Relaxed structures: Fm-3m VN(100) on Cmcm CsCuO(110)

10 cells of VN(100) on 3 of CsCuO(110), with [011] along [1-10]; the film is strained by +2.2% and +1.8% in the plane and −0.9% along its normal. The learned potential PET-MAD placed the film on the substrate, for up to three pairs of terminations. DFT then relaxed up to 6 Å on each side of the interface, with the rest of the substrate held and the rest of the film rigid, and the same atoms of each slab alone.

The interface (30 Cs, 30 Cu, 60 N, 30 O and 60 V atoms), relaxed in r2SCAN+rVV10:
210
Lattice="0 5.9262 0 -14.7482 0 0 0 0 50.4" pbc="T T F"
Cs -13.517 3.441 6.55
Cs -8.601 3.441 6.55
Cs -3.685 3.441 6.55
O -11.072 5.013 7.551
O -6.156 5.013 7.551
O -1.24 5.013 7.551
Cu -12.296 0.285 8.15
Cu -9.843 0.279 8.151
Cu -7.38 0.285 8.15
Cu -4.927 0.279 8.151
Cu -2.464 0.285 8.15
Cu -0.011 0.279 8.151
O -13.53 1.478 8.764
O -8.614 1.478 8.764
O -3.698 1.478 8.764
Cs -11.065 3.069 9.831
Cs -6.149 3.069 9.831
Cs -1.233 3.069 9.831
Cs -13.519 0.386 11.687
Cs -8.603 0.386 11.687
Cs -3.687 0.386 11.687
O -11.061 2.047 12.663
O -6.145 2.047 12.663
O -1.229 2.047 12.663
Cu -12.29 3.206 13.344
Cu -9.832 3.206 13.344
Cu -7.374 3.206 13.344
Cu -4.916 3.206 13.344
Cu -2.458 3.206 13.344
Cu 0 3.206 13.344
O -13.519 4.365 14.026
O -8.603 4.365 14.026
O -3.687 4.365 14.026
Cs -11.061 0.099 15.002
Cs -6.145 0.099 15.002
Cs -1.229 0.099 15.002
Cs -13.519 3.268 16.865
Cs -8.603 3.268 16.865
Cs -3.687 3.268 16.865
O -11.061 4.929 17.841
O -6.145 4.929 17.841
O -1.229 4.929 17.841
Cu -12.29 0.162 18.522
Cu -9.832 0.162 18.522
Cu -7.374 0.162 18.522
Cu -4.916 0.162 18.522
Cu -2.458 0.162 18.522
Cu 0 0.162 18.522
O -13.519 1.321 19.204
O -8.603 1.321 19.204
O -3.687 1.321 19.204
Cs -11.061 2.981 20.18
Cs -6.145 2.981 20.18
Cs -1.229 2.981 20.18
Cs -13.519 0.225 22.043
Cs -8.603 0.225 22.043
Cs -3.687 0.225 22.043
O -11.061 1.885 23.019
O -6.145 1.885 23.019
O -1.229 1.885 23.019
Cu -12.29 3.044 23.701
Cu -9.832 3.044 23.701
Cu -7.374 3.044 23.701
Cu -4.916 3.044 23.701
Cu -2.458 3.044 23.701
Cu 0 3.044 23.701
O -13.519 4.203 24.382
O -8.603 4.203 24.382
O -3.687 4.203 24.382
Cs -11.061 5.864 25.358
Cs -6.145 5.864 25.358
Cs -1.229 5.864 25.358
Cs -13.515 3.19 27.238
Cs -8.597 3.195 27.228
Cs -3.677 3.191 27.24
O -11.05 4.812 28.235
O -6.136 4.816 28.244
O -1.222 4.807 28.248
Cu -14.736 0.059 28.867
Cu -12.282 0.064 28.86
Cu -9.821 0.067 28.857
Cu -7.369 0.069 28.862
Cu -4.904 0.067 28.871
Cu -2.451 0.06 28.874
O -13.508 1.243 29.449
O -8.599 1.251 29.447
O -3.675 1.244 29.464
Cs -6.153 2.847 30.496
Cs -1.219 2.826 30.517
Cs -11.031 2.857 30.505
N -13.877 2.113 33.521
N -13.697 5.028 33.492
N -7.798 5.341 33.52
N -4.895 5.252 33.539
N -4.986 2.304 33.618
N -7.917 2.376 33.59
N -1.919 5.088 33.554
N -2.004 2.145 33.687
N -10.94 2.165 33.707
N -10.757 5.215 33.686
V -3.337 0.501 33.801
V -0.336 0.531 33.821
V -12.41 0.651 33.85
V -0.48 3.728 33.838
V -6.323 3.932 33.84
V -9.333 0.722 33.853
V -6.495 1.012 33.852
V -12.452 3.453 33.851
V -3.576 3.675 33.877
V -9.181 3.953 33.874
V -2.02 2.027 35.64
V -13.675 2.25 35.616
V -13.825 5.081 35.614
V -8.047 5.195 35.603
V -4.81 5.181 35.646
N -12.315 0.673 35.735
N -6.418 0.674 35.731
N -0.474 0.711 35.714
N -3.545 0.78 35.712
N -9.348 0.861 35.713
V -7.691 2.28 35.686
V -5.164 2.266 35.704
N -3.449 3.643 35.744
N -0.556 3.655 35.705
N -12.278 3.772 35.724
N -6.423 3.865 35.739
V -2.057 5.256 35.667
V -10.944 2.253 35.79
N -9.371 3.625 35.76
V -10.658 5.216 35.761
V -9.296 0.674 37.724
N -1.944 2.132 37.722
N -13.791 2.27 37.703
N -4.98 2.279 37.743
N -13.807 5.017 37.702
N -7.945 5.169 37.704
N -4.861 5.239 37.727
N -1.966 5.227 37.726
V -12.592 0.664 37.815
V -6.44 0.702 37.803
V -0.258 0.668 37.825
V -3.477 0.906 37.818
N -10.88 2.079 37.774
N -7.897 2.23 37.757
V -12.17 3.648 37.787
V -0.677 3.637 37.814
V -9.6 3.654 37.768
V -3.305 3.676 37.759
V -6.404 3.981 37.819
N -10.882 5.23 37.758
N -12.321 0.742 39.754
N -9.372 0.742 39.754
N -6.422 0.742 39.754
N -3.472 0.742 39.754
N -0.523 0.742 39.754
V -13.796 2.224 39.754
V -10.846 2.224 39.754
V -7.897 2.224 39.754
V -4.947 2.224 39.754
V -1.998 2.224 39.754
N -12.321 3.705 39.754
N -9.372 3.705 39.754
N -6.422 3.705 39.754
N -3.472 3.705 39.754
N -0.523 3.705 39.754
V -13.796 5.186 39.754
V -10.846 5.186 39.754
V -7.897 5.186 39.754
V -4.947 5.186 39.754
V -1.998 5.186 39.754
N -13.787 2.226 41.776
N -10.837 2.226 41.776
N -7.888 2.226 41.776
N -4.938 2.226 41.776
N -1.988 2.226 41.776
N -13.787 5.189 41.776
N -10.837 5.189 41.776
N -7.888 5.189 41.776
N -4.938 5.189 41.776
N -1.988 5.189 41.776
V -12.313 0.744 41.859
V -9.363 0.744 41.859
V -6.414 0.744 41.859
V -3.464 0.744 41.859
V -0.514 0.744 41.859
V -12.313 3.707 41.859
V -9.363 3.707 41.859
V -6.414 3.707 41.859
V -3.464 3.707 41.859
V -0.514 3.707 41.859
V -13.792 2.226 43.658
V -10.843 2.226 43.658
V -7.893 2.226 43.658
V -4.943 2.226 43.658
V -1.994 2.226 43.658
V -13.792 5.189 43.658
V -10.843 5.189 43.658
V -7.893 5.189 43.658
V -4.943 5.189 43.658
V -1.994 5.189 43.658
N -12.313 0.747 43.884
N -9.364 0.747 43.884
N -6.414 0.747 43.884
N -3.464 0.747 43.884
N -0.515 0.747 43.884
N -12.313 3.71 43.884
N -9.364 3.71 43.884
N -6.414 3.71 43.884
N -3.464 3.71 43.884
N -0.515 3.71 43.884

The strained slab of Fm-3m VN(100) alone (60 N and 60 V atoms), relaxed in r2SCAN+rVV10:
120
Lattice="0 5.9262 0 -14.7482 0 0 0 0 24" pbc="T T F"
N -13.852 1.998 6.816
N -13.695 4.923 6.78
N -4.859 5.199 6.81
N -7.8 5.296 6.81
N -7.903 2.324 6.908
N -4.978 2.255 6.927
N -1.897 5.008 6.855
N -10.919 2.087 7.003
N -1.993 2.066 6.989
N -10.756 5.143 6.978
V -3.301 0.427 7.096
V -0.311 0.427 7.108
V -12.383 0.541 7.14
V -9.382 0.663 7.147
V -6.493 0.998 7.129
V -12.441 3.347 7.118
V -0.494 3.585 7.106
V -6.285 3.895 7.092
V -3.546 3.609 7.157
V -9.174 3.877 7.151
V -13.662 2.182 8.9
V -13.809 5.014 8.888
V -8.035 5.122 8.872
V -4.815 5.079 8.898
N -12.298 0.605 9.024
N -6.407 0.603 9.009
N -0.458 0.634 9
N -3.547 0.697 8.991
N -9.333 0.792 9
V -2.011 1.954 8.966
V -7.669 2.217 8.981
V -5.146 2.188 9.01
N -9.353 3.555 9.045
N -3.438 3.575 9.038
N -0.54 3.579 8.979
N -12.262 3.699 8.996
N -6.412 3.788 9.007
V -10.64 5.143 9.045
V -2.041 5.187 8.955
V -10.92 2.196 9.088
V -9.299 0.596 10.987
N -1.934 2.025 11.014
N -13.783 2.195 10.986
N -7.883 2.159 11.041
N -4.954 2.207 11.033
V -3.239 3.595 11.041
N -13.794 4.933 10.983
N -10.874 5.149 11.04
N -7.926 5.104 10.987
N -4.852 5.154 11.004
N -1.951 5.163 11.007
V -12.588 0.583 11.095
V -6.412 0.637 11.073
V -0.241 0.585 11.109
V -3.482 0.769 11.08
N -10.868 2.002 11.06
V -12.166 3.562 11.07
V -9.585 3.579 11.052
V -0.677 3.559 11.09
V -6.385 3.905 11.1
N -12.31 0.664 13.035
N -9.36 0.664 13.035
N -6.41 0.664 13.035
N -3.461 0.664 13.035
N -0.511 0.664 13.035
V -13.785 2.146 13.035
V -10.835 2.146 13.035
V -7.885 2.146 13.035
V -4.936 2.146 13.035
V -1.986 2.146 13.035
N -12.31 3.628 13.035
N -9.36 3.628 13.035
N -6.41 3.628 13.035
N -3.461 3.628 13.035
N -0.511 3.628 13.035
V -13.785 5.109 13.035
V -10.835 5.109 13.035
V -7.885 5.109 13.035
V -4.936 5.109 13.035
V -1.986 5.109 13.035
V -12.302 0.666 15.14
V -9.352 0.666 15.14
V -6.402 0.666 15.14
V -3.453 0.666 15.14
V -0.503 0.666 15.14
N -13.776 2.149 15.057
N -10.826 2.149 15.057
N -7.876 2.149 15.057
N -4.927 2.149 15.057
N -1.977 2.149 15.057
V -12.302 3.629 15.14
V -9.352 3.629 15.14
V -6.402 3.629 15.14
V -3.453 3.629 15.14
V -0.503 3.629 15.14
N -13.776 5.112 15.057
N -10.826 5.112 15.057
N -7.876 5.112 15.057
N -4.927 5.112 15.057
N -1.977 5.112 15.057
V -13.781 2.148 16.938
V -10.831 2.148 16.938
V -7.881 2.148 16.938
V -4.932 2.148 16.938
V -1.982 2.148 16.938
V -13.781 5.111 16.938
V -10.831 5.111 16.938
V -7.881 5.111 16.938
V -4.932 5.111 16.938
V -1.982 5.111 16.938
N -12.302 0.669 17.165
N -9.352 0.669 17.165
N -6.402 0.669 17.165
N -3.453 0.669 17.165
N -0.503 0.669 17.165
N -12.302 3.632 17.165
N -9.352 3.632 17.165
N -6.402 3.632 17.165
N -3.453 3.632 17.165
N -0.503 3.632 17.165
